Relaxed surfaces of Bi7Pt10O24 (P1)

Miller indices refer to the conventional cell with roughly a = 6.6 Å, b = 5.9 Å, c = 15.8 Å, alpha = 89.2°, beta = 80.7°, gamma = 64.0°. A slab's termination, or an adsorbate's site, needn't be the most stable one. Unless it was free, the lattice is the bulk crystal's, which may come from another functional.

A (001) slab (7 Bi, 24 O and 10 Pt atoms), relaxed in r2SCAN with the first 18 atoms held:
41
Lattice="5.8505 0 0 2.8813 5.9175 0 0 0 29.5305" pbc="T T F"
Bi 7.416 5.46 11.675
O 2.561 3.109 11.93
O 5.778 1.875 12.124
O 5.472 4.48 12.748
O 3.389 0.922 13.796
Pt 3.086 2.914 13.845
Pt 6.026 2.915 13.829
O 2.78 4.902 13.91
Pt 4.536 5.849 13.871
O 0.705 1.335 14.972
O 6.298 3.959 15.537
Bi 4.57 0.259 15.692
O 3.619 2.696 15.767
Pt 4.533 4.374 16.405
O 2.574 0.138 17.026
Bi 1.622 2.501 17.021
O 2.78 4.781 17.279
O 5.499 1.485 17.85
O 1.928 1.109 7.952
Bi 0.18 0.016 8.359
O 3.276 3.626 8.762
Pt 1.511 2.779 8.932
O 5.548 2.057 8.984
O 6.644 4.334 9.897
Bi 4.516 3.186 10.525
O 3.614 5.732 10.495
O 3.504 1.114 10.57
Pt 1.686 1.421 11.307
O 6.316 3.819 18.867
O 2.789 1.898 19.031
Pt 4.566 2.88 18.95
Pt 3.053 5.832 18.978
Pt 5.993 5.814 18.952
O 3.657 4.292 20.124
O 6.293 0.921 20.716
O 6.451 5.589 20.931
Bi 1.562 2.882 20.964
Pt 4.462 1.386 21.548
Bi 4.605 5.174 21.987
O 5.439 3.093 22.078
O 2.691 1.644 22.375

A (001) slab (7 Bi, 24 O and 10 Pt atoms), relaxed in r2SCAN with the first 18 atoms held:
41
Lattice="5.8505 0 0 2.8813 5.9175 0 0 0 29.4693" pbc="T T F"
O 3.366 4.527 11.724
O 6.078 1.233 12.289
Bi 7.231 3.451 12.443
O 6.281 5.888 12.519
Pt 4.313 1.648 13.157
O 5.235 3.329 13.777
Bi 4.284 5.693 13.773
O 2.56 2.055 14.03
O 2.31 4.676 14.602
O 6.07 1.138 15.599
Pt 4.335 0.159 15.7
Pt 2.834 3.108 15.741
Pt 5.76 3.126 15.707
O 5.461 5.114 15.772
O 3.397 1.525 16.828
O 3.095 4.132 17.463
Bi 1.431 0.467 17.579
O 6.294 2.952 17.602
O 6.189 4.432 7.152
O 3.431 2.945 7.457
Bi 4.266 0.845 7.555
Pt 4.407 4.658 7.985
Bi 7.305 3.148 8.531
O 2.414 0.45 8.612
O 2.573 5.1 8.833
O 5.203 1.724 9.43
O 6.076 4.125 10.495
Pt 2.866 0.21 10.59
Pt 5.806 0.185 10.576
Pt 4.302 3.138 10.599
O 2.541 2.208 10.673
Pt 7.162 4.629 18.226
O 5.339 4.945 18.9
O 5.249 0.315 18.995
Bi 4.359 2.782 18.989
O 2.261 1.728 19.543
Pt 7.407 3.242 20.547
O 3.365 3.953 20.512
O 5.634 2.403 20.729
Bi 5.882 0.093 21.091
O 7.003 4.918 21.527
